Relaxed crystal structures

Zn2SeS (I-42d), relaxed in HSEsol:
{"group": "I-42d", "cell": {"a": 5.498, "c": 10.985}, "sites": [["S", "4a", 0, 0, 0], ["Se", "4b", 0, 0, 0.5], ["Zn", "8d", 0.2339, 0.25, 0.125]]}

Sr2SeS (R-3m), relaxed in HSEsol:
{"group": "R-3m", "cell": {"a": 4.305, "c": 21.106}, "sites": [["S", "3a", 0, 0, 0], ["Se", "3b", 0, 0, 0.5], ["Sr", "6c", 0, 0, 0.2528]]}

Mg2SeS (I-42d), relaxed in HSEsol:
{"group": "I-42d", "cell": {"a": 5.779, "c": 11.532}, "sites": [["S", "4a", 0, 0, 0], ["Se", "4b", 0, 0, 0.5], ["Mg", "8d", 0.2339, 0.25, 0.125]]}

Be2SeS (I-42d), relaxed in HSEsol:
{"group": "I-42d", "cell": {"a": 4.973, "c": 9.933}, "sites": [["S", "4a", 0, 0, 0], ["Se", "4b", 0, 0, 0.5], ["Be", "8d", 0.232, 0.25, 0.125]]}

Be3Se2S (Cmc21), relaxed in HSEsol:
{"group": "Cmc2_1", "cell": {"a": 10.618, "b": 6.126, "c": 5.839}, "sites": [["S", "4a", 0, 0.3374, 0.374], ["Se", "8b", 0.1649, 0.8317, 0.3728], ["Be", "4a", 0, 0.3458, 0.0109], ["Be", "8b", 0.1602, 0.8265, 0.9937]]}

BeSe (P63mc), relaxed in HSEsol:
{"group": "P6_3mc", "cell": {"a": 3.608, "c": 5.95}, "sites": [["Be", "2b", "1/3", "2/3", 0], ["Se", "2b", "1/3", "2/3", 0.3738]]}

BeSe (P63mc), relaxed in HSEsol:
{"group": "P6_3mc", "cell": {"a": 3.613, "c": 11.854}, "sites": [["Be", "2a", 0, 0, 0], ["Be", "2b", "1/3", "2/3", 0.2496], ["Se", "2a", 0, 0, 0.1867], ["Se", "2b", "1/3", "2/3", 0.4374]]}

BeSe (P42/mnm), relaxed in HSEsol:
{"group": "P4_2/mnm", "cell": {"a": 6.211, "c": 3.64}, "sites": [["Be", "4g", 0.3308, 0.6692, 0], ["Se", "4f", 0.3091, 0.3091, 0]]}

Ga2SeS2 (Cc), relaxed in HSEsol:
{"group": "Cc", "cell": {"a": 11.383, "b": 6.394, "c": 7.136, "beta": 120.74}, "sites": [["Ga", "4a", 0.003, 0.0686, 0.995], ["Ga", "4a", 0.3483, 0.0956, 1.0087], ["Se", "4a", 0.1444, 0.1134, 0.3875], ["S", "4a", 0.4742, 0.0848, 0.3855], ["S", "4a", 0.8042, 0.0866, 0.3734]]}

BeSe (R3m), relaxed in HSEsol:
{"group": "R3m", "cell": {"a": 3.609, "c": 44.567}, "sites": [["Be", "3a", 0, 0, 0], ["Be", "3a", 0, 0, 0.4664], ["Be", "3a", 0, 0, 0.5999], ["Be", "3a", 0, 0, 0.7333], ["Be", "3a", 0, 0, 0.8665], ["Se", "3a", 0, 0, 0.0499], ["Se", "3a", 0, 0, 0.5163], ["Se", "3a", 0, 0, 0.6498], ["Se", "3a", 0, 0, 0.7829], ["Se", "3a", 0, 0, 0.9164]]}

Be2SeS (Pna21), relaxed in HSEsol:
{"group": "Pna2_1", "cell": {"a": 6.068, "b": 7.009, "c": 5.784}, "sites": [["S", "4a", 0.08, 0.1255, 0.374], ["Se", "4a", 0.0859, 0.6244, 0.3735], ["Be", "4a", 0.0751, 0.1166, 0.0096], ["Be", "4a", 0.0923, 0.6334, 0.9906]]}

Be7Se4S3 (P63), relaxed in HSEsol:
{"group": "P6_3", "cell": {"a": 9.31, "c": 5.808}, "sites": [["Se", "2b", "1/3", "2/3", 0.372], ["Se", "6c", 0.1949, 0.2422, 0.37], ["S", "6c", 0.4799, 0.0976, 0.3714], ["Be", "2b", "1/3", "2/3", 0.9868], ["Be", "6c", 0.1986, 0.2473, 0.9905], ["Be", "6c", 0.4799, 0.0882, 0.0073]]}

Be7Se4S3 (R3), relaxed in HSEsol:
{"group": "R3", "cell": {"a": 9.338, "c": 8.647}, "sites": [["Se", "3a", 0, 0, 0.25], ["Se", "9b", 0.1421, 0.4272, 0.2584], ["S", "9b", 0.4305, 0.2878, 0.256], ["Be", "3a", 0, 0, 0.9945], ["Be", "9b", 0.1464, 0.422, 1.0038], ["Be", "9b", 0.4205, 0.2845, 0.0127]]}

Be7Se4S3 (C2), relaxed in HSEsol:
{"group": "C2", "cell": {"a": 11.159, "b": 4.993, "c": 7.894, "beta": 98.15}, "sites": [["S", "2a", 0, 0, 0], ["Se", "4c", 0.2141, 0.5003, 0.1466], ["Se", "4c", 0.429, 0.0005, 0.2874], ["S", "4c", 0.6425, 0.5011, 0.4287], ["Be", "4c", 0.3618, 0.2577, 0.0681], ["Be", "4c", 0.5715, 0.7326, 0.2146], ["Be", "4c", 0.783, 0.2526, 0.3688], ["Be", "2b", 0, 0.7684, 0.5]]}
